Relaxed surfaces of Y9Ga5S21 (P63)

Miller indices refer to the conventional cell with roughly a = 9.7 Å, c = 18.4 Å. A slab's termination, or an adsorbate's site, needn't be the most stable one. Unless it was free, the lattice is the bulk crystal's, which may come from another functional.

A (10-10) slab (20 Ga, 84 S and 36 Y atoms), relaxed in r2SCAN:
140
Lattice="9.672 0 0 0 18.3504 0 0 0 32.0523" pbc="T T F"
S 7.537 4.777 7.733
Ga 9.67 16.509 8.054
Ga 9.522 4.219 8.203
S 9.641 14.34 8.207
S 4.756 1.53 8.447
S 5.017 13.574 8.371
S 1.698 5.338 8.492
S 5.04 7.882 8.461
S 1.939 17.329 8.606
S 2.055 11.67 8.679
S 7.866 17.474 8.727
Y 2.668 14.644 8.998
S 0.068 2.172 9.153
S 7.828 11.895 9.213
Y 2.802 9.286 9.342
Y 6.905 2.861 9.508
Y 2.722 3.005 9.546
Y 7.139 14.805 9.571
S 0.109 8.732 9.682
Y 7.128 9.437 9.785
Ga 4.739 0.241 10.338
S 4.769 16.346 10.275
S 4.867 4.384 10.413
Ga 4.899 6.68 10.366
Ga 4.724 12.677 10.45
S 4.786 10.472 10.709
Y 0.327 11.78 10.684
Y 0.291 18.176 10.746
Y 0.513 6.384 10.863
S 3.013 7.454 11.437
S 2.767 13.527 11.374
S 2.917 1.146 11.46
S 6.421 1.215 11.603
S 8.17 4.499 11.667
S 6.498 7.492 11.727
S 6.294 13.61 11.828
S 8.056 16.541 11.932
S 1.935 4.313 12.149
S 7.917 10.427 12.287
S 1.826 16.598 12.431
S 1.852 10.418 12.579
Y 4.335 15.227 12.797
Y 4.543 2.913 12.871
Ga 0.013 3.454 13.007
S 9.62 1.212 13.089
Y 4.588 9.168 13.06
S 9.594 13.356 13.175
Ga 9.64 15.6 13.261
S 0.011 7.257 13.36
Ga 9.635 9.496 13.413
S 4.681 17.733 13.877
S 4.723 5.369 13.97
Y 7.402 5.863 14.047
S 4.597 11.726 14.124
Y 7.41 18.291 14.066
Y 7.321 12.214 14.215
Y 1.916 0.025 14.64
Y 2.031 5.884 14.625
S 6.628 2.6 14.708
Y 1.848 12.135 14.786
S 6.522 8.339 15.011
S 6.302 14.762 15.006
S 2.971 2.66 15.099
S 9.497 4.37 15.09
S 2.958 8.471 15.173
S 2.977 14.567 15.215
S 9.415 16.665 15.221
S 9.371 10.525 15.414
Ga 4.963 3.9 15.947
Ga 4.922 16.693 15.874
Ga 4.709 13.076 16.105
Ga 4.75 7.518 16.179
S 0.301 1.35 16.638
S 6.695 5.392 16.838
S 0.257 7.49 16.832
S 6.714 17.647 16.879
S 3.37 5.587 17.046
S 6.701 11.836 16.954
S 0.175 13.546 16.962
S 3.15 17.514 17.042
Y 7.824 2.96 17.267
S 3.044 11.775 17.345
Y 7.756 9.2 17.413
Y 7.641 15.059 17.427
Y 2.351 3.039 17.838
S 5.075 2.551 17.929
Y 2.262 9.116 17.987
Y 2.27 15.038 18.005
S 4.949 14.544 18.082
S 4.991 8.558 18.175
Ga 0.037 0.321 18.639
S 9.661 16.433 18.693
Ga 0.032 6.425 18.791
S 0.078 4.181 18.877
S 0.052 10.387 18.964
Ga 9.659 12.629 19.045
Y 5.084 18.344 18.992
Y 5.129 12.088 19.182
Y 5.337 6.052 19.255
S 7.82 1.243 19.474
S 7.846 7.423 19.621
S 1.755 1.252 19.765
S 7.737 13.488 19.904
S 1.616 7.366 20.121
S 3.377 4.435 20.224
S 3.174 16.667 20.326
S 3.251 10.39 20.449
S 1.502 13.674 20.385
S 6.754 10.321 20.593
S 6.659 16.629 20.615
S 6.905 4.352 20.679
Y 9.159 15.559 21.189
S 4.886 1.297 21.343
Y 9.381 9.001 21.307
Y 9.345 2.605 21.368
Ga 4.948 3.502 21.602
S 4.805 13.56 21.64
Ga 4.933 9.416 21.714
Ga 4.773 15.856 21.686
S 4.903 7.171 21.778
Y 2.544 0.262 22.267
S 9.563 17.907 22.37
Y 2.533 5.629 22.481
Y 2.767 12.037 22.544
Y 6.95 12.18 22.506
Y 6.87 0.111 22.711
S 1.844 2.72 22.84
S 9.604 11.347 22.9
Y 7.004 5.469 23.054
S 1.806 8.299 23.325
S 7.617 2.494 23.373
S 7.733 8.154 23.446
S 4.916 10.705 23.605
S 7.974 14.513 23.561
S 4.632 17.057 23.591
S 4.655 4.399 23.681
S 0.031 5.165 23.845
Ga 0.15 13.395 23.85
Ga 0.002 7.334 23.998
S 2.135 13.952 24.319

A (10-10) slab (20 Ga, 84 S and 36 Y atoms), relaxed in r2SCAN with the first 64 atoms held:
140
Lattice="9.672 0 0 0 18.3504 0 0 0 31.3134" pbc="T T F"
Y 4.474 2.939 12.129
Y 4.489 9.132 12.13
Y 4.485 15.079 12.122
S 0 1.189 12.495
Ga 0 3.424 12.495
S 0 7.218 12.495
Ga 0 9.456 12.495
S 0 13.397 12.495
Ga 0 15.655 12.495
S 4.638 11.728 13.226
S 4.695 17.622 13.222
S 4.679 5.419 13.342
Y 7.402 5.903 13.401
Y 7.39 12.115 13.395
Y 7.396 18.308 13.408
Y 1.919 5.903 14.008
Y 1.92 12.115 14.022
Y 1.928 18.308 14.01
S 6.522 2.552 14.085
S 6.553 8.447 14.132
S 6.443 14.594 14.179
S 2.952 2.552 14.428
S 2.977 8.447 14.377
S 3.073 14.594 14.45
S 9.424 4.359 14.548
S 9.419 10.458 14.521
S 9.42 16.632 14.52
Ga 4.836 3.863 15.287
Ga 4.836 7.526 15.287
Ga 4.836 13.038 15.287
Ga 4.836 16.701 15.287
S 0.248 13.534 16.026
S 0.253 1.283 16.054
S 6.599 5.419 16.124
S 0.252 7.456 16.054
S 6.72 11.728 16.147
S 6.695 17.622 16.197
S 3.229 5.419 16.395
S 3.119 17.622 16.442
S 3.15 11.728 16.489
Y 7.752 2.939 16.553
Y 7.744 9.132 16.565
Y 7.753 15.079 16.566
Y 2.282 2.939 17.18
Y 2.276 9.132 17.167
S 4.992 14.594 17.233
Y 2.27 15.079 17.174
S 5.034 2.552 17.349
S 4.977 8.447 17.352
Ga 0 0.281 18.079
S 0 4.222 18.079
Ga 0 6.48 18.079
S 0 10.364 18.079
Ga 0 12.599 18.079
S 0 16.393 18.079
Y 5.198 12.115 18.445
Y 5.183 18.308 18.444
Y 5.187 5.903 18.453
S 7.791 1.283 18.873
S 7.792 7.456 18.874
S 7.77 13.534 18.891
S 1.628 1.283 19.311
S 1.628 7.456 19.31
S 1.654 13.534 19.321
S 1.157 5.044 7.626
S 1.183 17.326 7.636
S 4.905 1.597 7.739
S 8.727 5.08 7.707
S 4.92 7.727 7.721
S 1.154 11.19 7.661
S 8.723 11.225 7.749
S 4.967 13.847 7.662
S 8.754 17.351 7.72
Y 2.622 15.144 8.622
Y 2.571 2.918 8.75
Y 2.592 9.034 8.715
S 0.037 2.164 8.931
Y 7.204 2.98 8.939
S 0.043 8.301 8.906
S 0.063 14.446 8.916
Y 7.227 15.257 8.924
Y 7.202 9.101 8.951
S 4.812 4.33 9.623
S 4.815 10.457 9.62
Ga 4.837 12.711 9.595
S 4.807 16.54 9.622
Ga 4.804 0.438 9.655
Ga 4.808 6.583 9.654
Y 0.25 5.953 10.023
Y 0.244 12.097 10.057
Y 0.274 18.164 10.062
S 2.915 13.424 10.61
S 2.925 1.162 10.74
S 2.939 7.329 10.728
S 6.52 13.531 10.89
S 6.459 1.3 10.961
S 6.456 7.426 10.966
S 7.989 4.362 11.251
S 7.971 10.445 11.314
S 7.964 16.617 11.307
S 1.88 4.299 11.569
S 1.876 10.415 11.651
S 1.899 16.54 11.671
S 3.202 4.363 19.643
S 3.216 10.459 19.622
S 3.224 16.623 19.588
S 6.734 10.383 19.903
S 6.722 16.564 19.889
S 6.774 4.328 20.001
Y 9.323 9.173 20.483
Y 9.373 2.823 20.685
Y 9.398 15.098 20.663
S 4.851 1.258 20.831
S 4.83 13.517 20.812
S 4.86 7.332 20.893
Ga 4.842 15.778 20.931
Ga 4.847 3.482 20.964
Ga 4.844 9.602 20.957
Y 2.551 12.233 21.623
Y 2.551 18.338 21.623
Y 2.605 5.99 21.66
S 9.574 11.478 21.797
Y 6.914 12.186 21.925
S 9.599 17.495 21.975
Y 6.89 18.201 21.995
Y 6.799 5.858 22.12
S 9.588 5.286 22.344
S 1.664 2.348 22.495
S 1.625 14.517 22.646
S 7.74 2.236 22.71
S 1.805 8.384 22.771
S 7.769 14.519 22.768
S 7.694 8.334 22.859
S 4.703 10.785 22.872
S 4.648 16.903 22.892
S 4.61 4.578 22.958
Ga 9.62 7.378 23.085
Ga 9.617 13.133 24.05
Ga 0.023 1.432 24.102
Ga 0.033 16.028 24.116

A (10-12) slab (20 Ga, 84 S and 36 Y atoms), relaxed in r2SCAN with the first 62 atoms held:
140
Lattice="9.672 0 0 0 24.8471 0 0 0 29.378" pbc="T T F"
S 0 0.124 11.857
Y 2.916 14.87 11.91
S 3.073 5.695 12.029
Y 6.755 18.775 12.03
S 0.198 14.048 12.237
Y 7.118 14.447 12.374
S 0.248 3.85 12.478
S 2.955 12.082 12.507
S 6.464 11.787 12.83
Y 9.325 22.426 12.82
S 3.208 23.989 13.073
S 4.695 8.759 13.164
Y 5.198 1.17 13.308
S 1.763 16.99 13.266
Ga 4.836 22.419 13.308
Ga 0 1.775 13.364
S 6.717 23.693 13.396
S 9.42 7.153 13.455
S 8.065 16.807 13.466
Y 7.396 9.141 13.763
S 1.717 20.569 13.836
Y 7.753 4.626 13.919
S 0 10.665 13.919
S 4.836 14.788 13.902
S 7.813 20.404 14.017
S 4.992 3.819 14.084
Ga 4.836 6.687 14.068
Ga 0 19.11 14.068
Y 1.928 8.735 14.208
Y 2.27 4.217 14.367
S 7.77 1.918 14.594
S 5.088 18.542 14.588
Y 4.474 12.205 14.829
S 1.654 1.628 14.911
S 8.018 13.843 15.14
Y 0.351 15.778 15.312
S 6.695 6.754 15.361
Ga 0 12.316 15.426
Ga 4.836 16.455 15.425
S 9.474 23.603 15.379
S 3.119 6.588 15.542
S 1.902 13.554 15.457
S 4.583 21.792 15.479
Y 2.554 23.775 15.764
S 0 4.577 15.922
S 4.836 0.482 15.964
S 6.522 10.6 16.013
Y 2.908 19.436 16.095
S 0.141 18.399 16.214
Y 6.756 23.353 16.227
S 2.952 10.37 16.266
Y 7.112 19.03 16.539
S 0.253 8.335 16.611
S 2.956 16.641 16.67
Y 9.321 1.976 16.822
S 6.464 16.347 16.992
S 3.208 3.7 17.236
Ga 0 6.23 17.432
S 4.679 13.219 17.397
Ga 4.836 2.149 17.487
Y 5.183 5.745 17.483
S 1.884 21.634 17.536
S 9.636 20.384 7.633
S 6.742 2.181 7.802
S 2.674 2.008 8.197
S 0.307 24.195 8.281
Ga 4.761 1.573 8.356
S 3.261 19.784 8.777
Y 9.203 18.266 9.03
S 6.686 19.367 9.037
Ga 0.037 22.088 9.048
S 9.496 2.617 9.275
S 4.681 5.045 9.277
Ga 4.77 18.341 9.353
Y 5.289 21.698 9.492
S 4.907 24.348 9.469
S 9.652 6.076 9.625
Y 7.925 0.463 9.656
Y 7.495 4.3 9.657
S 4.818 10.066 9.685
S 1.547 16.7 9.938
Y 1.888 4.036 10.05
Y 2.179 0.05 10.179
S 7.703 16.355 10.316
S 7.756 22.453 10.343
S 5.064 13.935 10.492
Y 4.476 7.644 10.684
S 1.661 22.09 10.71
S 8.189 9.437 11.063
Ga 4.877 11.738 11.121
Ga 9.629 7.662 11.221
S 1.921 8.899 11.316
S 4.51 17.341 11.291
S 6.673 2.495 11.418
Y 2.394 19.303 11.411
S 9.366 19.407 11.392
Ga 4.842 4.176 11.533
Y 0.539 11.171 11.459
Ga 9.634 16.323 11.592
S 3.215 2.264 11.671
S 6.544 6.013 11.846
S 4.799 20.718 11.869
S 6.711 3.419 17.361
S 9.44 11.471 17.584
Y 7.291 13.083 17.589
Ga 9.634 23.258 17.772
S 1.584 0.218 17.945
Y 7.607 9.125 17.874
Y 2.171 12.576 17.889
S 7.957 21.455 17.863
S 7.83 0.106 18.078
Y 2.419 8.607 18.178
S 0.073 14.85 18.202
S 4.864 19.497 18.16
S 7.769 6.513 18.639
S 5.035 8.356 18.62
Y 4.421 17.055 18.717
S 4.915 23.056 18.738
S 1.76 6.175 18.977
Ga 0.176 16.921 19
Ga 4.853 10.554 19.198
S 8.241 18.37 19.297
S 9.52 3.15 19.508
Y 0.532 20.447 19.491
S 4.588 1.458 19.651
S 6.872 11.214 19.667
Y 2.712 3.529 19.817
S 2.031 17.893 19.764
S 2.771 10.816 19.886
Y 6.742 3.066 19.982
Ga 4.78 21.117 19.984
Y 2.697 23.888 20.038
S 4.926 4.938 20.213
Y 7.146 23.394 20.213
S 0.107 22.995 20.282
Ga 9.599 1.419 20.956
S 2.775 21.269 20.98
S 6.508 21.134 21.357
S 1.989 1.247 21.62
S 7.585 0.945 21.68

A (0001) slab (10 Ga, 42 S and 18 Y atoms), relaxed in r2SCAN with the first 41 atoms held:
70
Lattice="9.672 0 0 -4.836 8.3762 0 0 0 34.3884" pbc="T T F"
S 7.788 0.86 12.898
S 1.686 1.202 12.898
S 5.034 6.315 12.898
Y -0.362 3.158 13.285
Y 2.282 6.483 13.285
Y -1.92 7.111 13.285
Ga 4.836 2.792 13.769
Ga 0 0 14.208
S 0 5.584 14.567
S 4.588 0.739 14.704
S 6.738 3.604 14.704
S 3.182 4.033 14.704
S -0.156 1.945 15.764
S 3.229 7.268 15.764
S -3.073 7.539 15.764
Y 6.755 1.279 16.249
Y 2.566 1.887 16.249
Y 5.187 5.211 16.249
Ga 0 5.584 16.825
S 4.836 2.792 17.563
S 1.628 4.354 17.802
S -1.88 4.79 17.802
S 0.252 7.609 17.802
Ga 0 0 17.871
S 7.813 0.91 18.792
S 1.717 1.155 18.792
S 4.977 6.311 18.792
Y -0.347 3.157 19.478
Y 2.276 6.497 19.478
Y -1.928 7.099 19.478
Ga 4.836 2.792 19.802
S 0 5.584 20.709
S 4.583 0.766 20.803
S 6.717 3.586 20.803
S 3.208 4.024 20.803
S -0.198 2.061 22.073
S 3.15 7.174 22.073
S -2.952 7.517 22.073
Y 6.756 1.265 22.46
Y 2.554 1.893 22.46
Y 5.198 5.218 22.46
Ga 4.836 2.792 8.05
S 4.702 0.695 8.581
S 6.719 3.725 8.581
S 3.087 3.956 8.581
Ga 0 0 9.644
S -0.161 2.148 9.706
S 3.056 7.163 9.706
S -2.895 7.442 9.706
Y 6.828 1.336 10.26
Y 2.579 1.795 10.26
Y 5.101 5.246 10.26
Ga 0 5.584 10.918
S 4.836 2.792 11.522
S 1.684 4.358 11.608
S -1.904 4.739 11.608
S 0.22 7.655 11.608
Ga 0 5.584 22.908
Ga 0 0 23.608
S 4.836 2.792 23.684
S 1.782 4.4 23.749
S -1.917 4.633 23.749
S 0.135 7.72 23.749
S 7.88 0.937 24.976
S 1.708 1.083 24.976
S 4.92 6.356 24.976
Y -0.138 3.181 25.085
Y 2.15 6.667 25.085
Y -2.013 6.905 25.085
S 0 5.584 26.495

A (10-11) slab (20 Ga, 84 S and 36 Y atoms), relaxed in r2SCAN with the first 83 atoms held:
140
Lattice="9.672 0 0 4.836 20.1717 0 0 0 32.4351" pbc="T T F"
Y 7.112 7.527 11.922
S 4.836 18.934 11.994
S 11.556 10.312 12.072
S 8.018 2.162 12.181
Y 12.232 17.435 12.313
Y 4.474 0.507 12.388
S 7.986 10.17 12.383
S 1.902 1.983 12.572
S 4.584 15.448 12.629
S 5.084 12.005 12.712
S 2.956 5.294 12.779
Ga 9.672 0.796 12.922
Y 6.764 17.185 12.86
S 6.464 5.113 13.176
S 4.836 8.269 13.264
Ga 9.672 15.193 13.355
Y 12.589 13.186 13.845
S 11.358 19.515 14.007
Ga 4.836 10.302 14.192
Y 10.034 9.709 14.324
S 9.828 12.468 14.25
S 7.788 19.372 14.318
Y 7.106 12.934 14.398
S 4.679 2.259 14.52
S 9.672 4.247 14.497
S 11.531 15.653 14.565
S 8.044 7.706 14.722
Y 7.402 2.676 14.775
S 7.955 15.551 14.788
Y 4.489 6.141 14.96
S 1.881 7.524 15.121
S 9.424 0.794 15.178
Y 1.919 2.423 15.328
S 2.934 10.815 15.318
S 5.089 17.542 15.27
Ga 9.672 6.284 15.427
Ga 4.836 0.036 15.644
S 6.49 10.637 15.709
S 4.836 13.753 15.767
Y 12.588 18.842 16.412
S 6.553 4.686 16.497
S 2.977 4.584 16.72
Ga 4.836 15.79 16.697
Y 10.019 15.344 16.894
S 4.638 8.047 17.035
S 9.87 18.159 16.975
Y 7.118 18.582 16.983
S 6.599 1.104 17.052
S 9.672 9.869 17.063
Ga 4.836 3.368 17.165
S 3.229 0.991 17.298
Y 7.39 8.329 17.349
S 8.044 13.322 17.287
Y 4.485 11.553 17.422
S 9.419 6.354 17.685
S 11.552 13.141 17.684
S 9.924 2.986 17.834
S 12.627 16.371 17.835
Y 11.592 8.068 17.919
Ga 9.672 11.923 18.001
S 6.464 16.189 18.233
S 4.836 19.375 18.333
Y 7.744 4.299 18.995
S 6.443 10.258 19.092
Ga 9.672 1.257 19.271
S 3.073 10.146 19.339
Y 5.187 0.578 19.371
S 4.977 3.349 19.426
Y 2.276 4.049 19.542
Ga 4.836 8.383 19.454
S 4.695 13.41 19.479
S 9.672 15.456 19.614
S 6.72 6.834 19.692
S 8.018 18.855 19.801
Y 7.396 13.957 19.933
S 3.15 6.692 20.003
Y 4.474 17.201 20.008
S 9.42 11.97 20.249
S 11.574 18.677 20.192
S 9.92 8.527 20.332
S 7.792 1.816 20.399
Y 11.6 13.707 20.48
Ga 9.672 17.489 20.542
S 4.889 0.737 7.752
S 9.751 0.882 8.419
Ga 9.573 3.16 8.586
S 7.636 3.998 8.591
Ga 9.686 18.585 8.898
Y 2.865 1.61 9.15
S 1.738 4.081 9.27
S 4.755 13.264 9.282
Y 6.818 1.564 9.407
S 9.463 12.036 9.399
Y 5.32 18.559 9.491
S 12.937 16.801 9.613
S 4.466 9.816 9.831
S 6.761 16.313 9.832
Y 12.307 11.741 10.015
Y 9.181 14.867 10.026
S 5.109 6.541 10.211
Ga 4.761 15.253 10.356
S 7.736 19.488 10.396
Y 6.444 11.497 10.481
S 4.778 2.691 10.712
S 11.21 19.487 10.668
S 9.783 6.937 11.381
Y 2.937 7.784 11.403
S 11.348 13.871 11.438
Ga 4.865 4.807 11.615
Ga 9.577 11.918 11.82
S 7.742 13.649 11.781
S 9.5 16.821 11.811
Y 10.145 4.329 11.869
S 1.59 1.632 20.812
S 9.692 4.859 21.005
S 6.43 15.961 21.325
Y 7.698 9.749 21.545
Ga 4.839 12.427 21.545
Y 11.948 9.586 21.816
S 12.459 15.908 21.775
Y 5.338 6.29 21.897
S 4.926 8.93 21.917
Ga 9.502 6.967 21.954
S 4.868 0.798 22.131
S 3.306 4.383 22.345
S 6.859 12.289 22.281
Y 7.421 19.508 22.337
Y 9.157 2.614 22.524
Ga 4.94 2.953 22.509
S 12.563 12.173 22.516
S 9.315 17.595 22.838
Y 11.841 18.352 22.783
S 6.798 4.08 22.85
S 7.579 7.421 22.994
S 5.043 18.234 23.019
S 10.91 7.836 23.626
S 9.99 9.73 23.62
S 7.56 0.662 24.085
S 1.535 1.328 24.147
Ga 14.41 20.083 24.168
